Relaxed surfaces of CaGaAlO4 (Imma)

Miller indices refer to the conventional cell with roughly a = 6.0 Å, b = 6.1 Å, c = 8.6 Å. A slab's termination, or an adsorbate's site, needn't be the most stable one. Unless it was free, the lattice is the bulk crystal's, which may come from another functional.

A (001) slab (12 Al, 12 Ca, 12 Ga and 48 O atoms), relaxed in r2SCAN with the first 30 atoms held:
84
Lattice="5.9659 0 0 0 12.2588 0 0 0 27.9091" pbc="T T F"
Ca 2.983 4.597 11.806
Ca 2.983 10.726 11.806
O 1.296 1.532 12.702
O 4.669 1.532 12.702
O 1.296 7.662 12.702
O 4.669 7.662 12.702
Ga 0 0 12.912
Ga 0 3.065 12.912
Ga 0 6.129 12.912
Ga 0 9.194 12.912
O 1.296 4.597 13.121
O 4.669 4.597 13.121
O 1.296 10.726 13.121
O 4.669 10.726 13.121
Ca 2.983 1.532 14.017
Ca 2.983 7.662 14.017
O 0 3.336 14.928
O 0 5.858 14.928
O 0 9.466 14.928
O 0 11.987 14.928
Al 1.491 4.597 15.06
Al 4.474 4.597 15.06
Al 1.491 10.726 15.06
Al 4.474 10.726 15.06
O 2.983 3.336 15.192
O 2.983 5.858 15.192
O 2.983 9.466 15.192
O 2.983 11.987 15.192
Ca 0 1.532 16.103
Ca 0 7.662 16.103
O 1.789 10.726 8.442
O 4.178 10.726 8.442
Ca 0 2.999 8.537
O 1.713 4.597 8.537
O 4.252 4.597 8.537
Ca 0 6.195 8.537
O 1.687 1.566 8.785
O 4.279 1.566 8.784
O 1.687 7.628 8.785
O 4.279 7.628 8.784
Ga 2.983 9.252 8.764
Ga 2.983 12.201 8.764
Ga 2.983 3.098 8.887
Ga 2.983 6.096 8.887
Ca 0.001 10.726 9.54
O 2.983 0.294 10.676
O 2.983 2.737 10.747
O 2.983 6.457 10.747
O 2.983 8.9 10.676
Al 1.465 1.505 10.803
Al 4.501 1.505 10.804
O 0 2.768 10.803
O 0 6.426 10.803
Al 1.465 7.689 10.803
Al 4.501 7.689 10.804
O 0 0.222 10.903
O 0 8.972 10.903
O 1.533 10.726 16.903
O 1.705 4.597 17.106
O 4.385 4.597 17.052
O 4.241 10.726 17.143
O 1.794 1.656 17.238
Ga 3.053 3.112 17.174
Ga 3.053 6.082 17.174
O 1.794 7.538 17.238
Ga 2.897 9.292 17.206
Ga 2.897 12.16 17.206
O 4.261 1.407 17.417
O 4.261 7.787 17.417
Ca 0.045 4.597 18.656
Ca 0.162 10.726 18.762
Al 1.67 1.654 19.057
Al 1.67 7.54 19.057
O 2.059 9.237 19.144
O 2.059 12.216 19.144
Al 4.586 1.561 19.213
Al 4.586 7.633 19.213
O 3.13 2.647 19.326
O 3.13 6.547 19.326
O 0.148 2.464 19.367
O 0.148 6.73 19.367
O 4.854 0.015 19.896
O 4.854 9.18 19.896
Ca 3.354 10.726 20.305

A (110) slab (12 Al, 12 Ca, 12 Ga and 48 O atoms), relaxed in r2SCAN:
84
Lattice="8.5534 0 0 0 8.5927 0 0 0 27.8454" pbc="T T F"
Ca 3.75 4.885 7.583
O 5.896 7.761 7.738
O 3.603 2.77 8.011
O 5.847 4.739 8.206
O 2.573 0.314 8.352
Ga 4.339 8.33 8.506
Al 2.223 2.011 8.707
O 0.4 2.419 8.728
Al 6.36 6.33 8.66
O 1.98 4.78 8.941
O 8.087 5.952 8.941
Ga 0.234 4.261 8.964
O 3.842 6.636 9.089
Ca 5.411 2.9 9.333
Ca 1.436 7.196 9.29
O 4.968 0.653 10.023
O 2.172 2.237 10.55
O 6.041 6.801 10.473
O 0.026 0.102 10.648
Ga 6.652 0.15 10.723
Al 0.221 2.066 10.751
Ga 2.307 4.303 10.833
Al 4.253 6.213 10.785
O 6.92 2.169 10.889
O 0.372 3.966 10.894
O 4.305 4.378 10.858
O 2.357 6.356 11.145
Ca 7.621 5.579 11.574
Ca 3.519 0.928 11.706
O 6.73 0.22 12.634
O 0.107 1.846 12.646
O 4.33 6.352 12.654
Al 6.707 2.19 12.783
Ga 4.552 4.25 12.849
O 2.579 4.481 12.826
O 6.581 4.135 12.935
Ga 0.23 8.539 12.899
O 4.737 2.247 12.986
Al 2.327 6.426 12.963
O 2.205 8.369 13.035
O 0.3 6.567 13.132
Ca 1.258 3.17 13.881
Ca 5.677 7.466 13.964
O 6.635 2.27 14.714
O 4.731 4.073 14.81
Al 4.608 2.13 14.883
Ga 6.705 4.243 14.947
O 2.199 6.543 14.86
O 0.355 8.431 14.911
O 4.357 0.185 15.019
Ga 2.383 8.546 14.996
Al 0.228 6.487 15.062
O 2.605 2.055 15.192
O 0.205 4.516 15.211
O 6.828 6.142 15.199
Ca 3.417 5.225 16.14
Ca 7.867 1.283 16.272
O 4.579 2.06 16.7
Ga 4.628 0.007 17.012
O 2.63 0.082 16.988
O 0.016 6.465 16.957
O 6.563 8.262 16.951
Al 2.682 1.917 17.06
Ga 0.284 4.447 17.122
Al 6.715 6.363 17.095
O 6.91 4.399 17.197
O 4.763 6.533 17.296
O 0.894 2.505 17.373
O 1.967 4.949 17.822
Ca 1.524 7.196 18.512
Ca 5.5 2.9 18.556
O 3.093 2.339 18.756
O 4.955 0.484 18.904
O 7.402 1.655 18.905
Ga 6.702 8.557 18.882
Al 4.712 6.308 19.138
O 6.535 6.716 19.118
Al 0.575 2.034 19.186
Ga 2.596 4.034 19.339
O 4.363 4.611 19.494
O 1.088 0.442 19.639
O 3.332 7.066 19.834
O 1.04 3.465 20.107
Ca 3.185 0.588 20.262

A (001) slab (6 Al, 6 Ca, 6 Ga and 24 O atoms), relaxed in r2SCAN with the first 14 atoms held:
42
Lattice="5.9659 0 0 0 6.1294 0 0 0 26.998" pbc="T T F"
Ca 2.983 4.597 11.806
O 1.296 1.532 12.702
O 4.669 1.532 12.702
Ga 0 0 12.912
Ga 0 3.065 12.912
O 1.296 4.597 13.121
O 4.669 4.597 13.121
Ca 2.983 1.532 14.017
O 0 3.336 14.928
O 0 5.858 14.928
Al 1.491 4.597 15.06
Al 4.474 4.597 15.06
O 2.983 3.336 15.192
O 2.983 5.858 15.192
Ca 0 1.532 7.379
O 1.754 4.597 8.389
O 4.212 4.597 8.389
O 1.681 1.532 8.673
O 4.285 1.532 8.673
Ga 2.983 3.127 8.736
Ga 2.983 6.068 8.736
Ca 0 4.597 9.64
O 2.983 0.305 10.623
O 2.983 2.76 10.623
O 0 0.278 10.832
Al 1.46 1.532 10.814
Al 4.506 1.532 10.814
O 0 2.786 10.832
Ca 0 1.532 16.127
O 1.624 4.597 17.004
O 4.342 4.597 17.004
O 1.737 1.532 17.278
O 4.229 1.532 17.278
Ga 2.983 3.129 17.253
Ga 2.983 6.065 17.253
Ca 0 4.597 18.634
Al 1.529 1.532 19.106
Al 4.436 1.532 19.106
O 2.983 0.284 19.194
O 2.983 2.781 19.194
O 0 0.447 19.379
O 0 2.618 19.379

A (211) slab (16 Al, 16 Ca, 16 Ga and 64 O atoms), relaxed in r2SCAN with the first 42 atoms held:
112
Lattice="6.0621 0 0 0.0797 20.2442 0 0 0 25.2613" pbc="T T F"
O 4.688 0.344 10.94
O 1.696 10.466 10.94
Ca 1.64 2.33 11.04
Ca 4.711 12.452 11.04
Al 4.662 4.194 11.351
Ga 0.135 9.255 11.351
Al 3.166 9.255 11.351
Al 1.671 14.316 11.351
Al 0.175 19.377 11.351
Ga 3.206 19.377 11.351
Ca 1.622 6.057 11.661
Ca 4.693 16.179 11.661
O 4.636 8.043 11.761
O 1.645 18.165 11.761
O 3.384 2.941 12.143
O 5.94 2.925 12.096
O 1.702 8.17 12.065
O 2.949 13.048 12.096
O 0.393 13.063 12.143
O 4.773 18.292 12.065
Ga 4.676 1.446 12.631
Ga 1.685 11.568 12.631
O 2.977 10.074 13.118
O 6.047 20.196 13.118
O 4.659 4.844 13.197
O 0.421 10.089 13.166
O 1.668 14.966 13.197
O 3.491 20.211 13.166
O 1.724 4.971 13.501
O 4.795 15.093 13.501
Ca 4.738 6.957 13.6
Ca 1.747 17.079 13.6
Ga 0.163 3.76 13.911
Al 3.194 3.76 13.911
Al 1.699 8.821 13.911
Al 0.203 13.882 13.911
Ga 3.234 13.882 13.911
Al 4.77 18.943 13.911
Ca 1.65 0.563 14.222
Ca 4.721 10.685 14.222
O 4.664 2.548 14.321
O 1.673 12.671 14.321
O 2.769 0.514 8.013
Ga 1.503 1.898 7.953
O 2.874 10.288 7.997
O 0.294 0.419 8.098
O 0.148 3.137 8.057
O 1.597 5.721 8.133
Ca 1.48 8.348 8.186
O 5.891 9.896 8.187
Ca 4.709 18.145 8.2
O 4.702 5.72 8.26
O 1.652 15.954 8.394
O 4.568 16.021 8.4
Al 0.152 4.837 8.601
Ga 3.099 4.918 8.721
Al 4.295 9.781 8.812
Ca 1.318 11.504 8.792
Ca 4.583 1.499 8.87
O 2.818 3.078 8.927
Al 3.189 14.892 9.02
Ga 6.113 14.957 8.951
Al 1.635 19.702 8.994
O 4.682 13.702 9.2
O 3.404 8.28 9.542
O 1.761 13.64 9.51
O 2.953 18.499 9.504
O 0.342 18.475 9.592
Ga 4.677 7.003 10.002
O 0.297 7.701 9.969
Ga 1.656 17.037 10.072
O 0.023 4.741 10.377
O 3.533 5.412 10.573
O 4.594 10.285 10.624
O 1.548 0.219 10.679
O 0.434 15.591 10.722
O 2.903 15.598 10.693
O 6.006 17.667 14.539
O 1.766 2.73 14.638
O 4.812 12.796 14.582
O 3.537 17.66 14.569
O 2.827 7.602 14.688
O 0.276 8.273 14.884
Ga 4.784 16.222 15.19
O 6.064 5.313 15.292
Ga 1.684 6.012 15.259
O 2.957 4.735 15.72
O 6.098 14.784 15.669
O 3.487 14.76 15.758
O 4.679 19.618 15.752
O 1.759 19.557 16.061
Al 3.251 18.366 16.241
O 3.543 9.936 16.334
Al 4.805 13.556 16.268
Ga 0.327 18.302 16.31
Al 2.066 3.233 16.449
Ca 1.778 11.516 16.391
Ca 5.042 1.511 16.469
Ga 3.262 8.097 16.541
Al 0.146 8.177 16.661
O 1.873 17.238 16.861
O 4.788 17.304 16.868
O 1.659 7.294 17.002
O 0.469 3.118 17.075
Ca 4.88 4.667 17.076
O 4.764 7.293 17.128
Ca 1.731 15.114 17.061
O 0.15 9.877 17.204
O 3.592 12.5 17.249
O 6.066 12.596 17.163
O 3.487 2.726 17.264
Ga 4.857 11.116 17.308

A (121) slab (8 Al, 8 Ca, 8 Ga and 32 O atoms), relaxed in r2SCAN with the first 22 atoms held:
56
Lattice="6.0621 0 0 -2.9078 9.9738 0 0 0 25.3715" pbc="T T F"
Ga 0.163 3.517 10.906
Al -1.291 8.504 10.906
Ga 1.74 8.504 10.906
Ca 3.199 5.306 11.241
O 0.174 7.262 11.286
O 3.301 7.415 11.578
O 1.427 2.161 11.704
O 4.933 2.188 11.746
Al 0.149 0.778 12.206
O -1.481 9.343 12.665
O 2.026 9.369 12.707
O 0.151 4.116 12.833
O 3.279 4.269 13.125
Ca 0.254 6.225 13.17
Ga 1.712 3.027 13.505
Al 4.744 3.027 13.505
Ga 3.29 8.014 13.505
Ca 0.264 9.803 13.839
O 0.146 1.785 13.884
O 3.274 1.938 14.176
O -1.508 6.658 14.303
O 1.998 6.685 14.345
O -1.454 9.178 7.297
Ca 3.258 7.253 7.683
O 3.111 4.963 7.763
O 0.112 5.115 7.835
Ga 4.67 4.071 8.243
Ca 0.286 0.938 8.403
O 4.589 2.297 8.407
Al 1.605 4.314 8.408
Ga -0.187 8.658 8.439
O 1.304 7.565 8.781
O 1.507 2.663 8.854
O -1.308 7.334 9.294
Al 0.083 6.208 9.659
O -1.093 4.679 10.082
O 1.38 4.985 10.097
O 0.076 9.555 10.092
Ca 3.213 1.827 10.262
O -2.801 9.702 10.357
Al 3.242 5.362 14.869
O 2.948 8.748 15.197
O 4.581 4.023 15.261
O 1.969 3.983 15.368
O -0.468 9.186 15.913
Ga 3.308 2.666 15.985
Ga -1.141 7.427 16.047
Ca 0.446 0.638 16.076
Al 1.977 7.597 16.296
O 0.432 6.582 16.548
O 3.392 6.424 16.573
O 4.669 1.615 16.708
Ca 0.211 4.393 16.657
Al 3.522 0.237 17.056
O 2.229 1.567 17.115
O 1.707 8.933 17.477
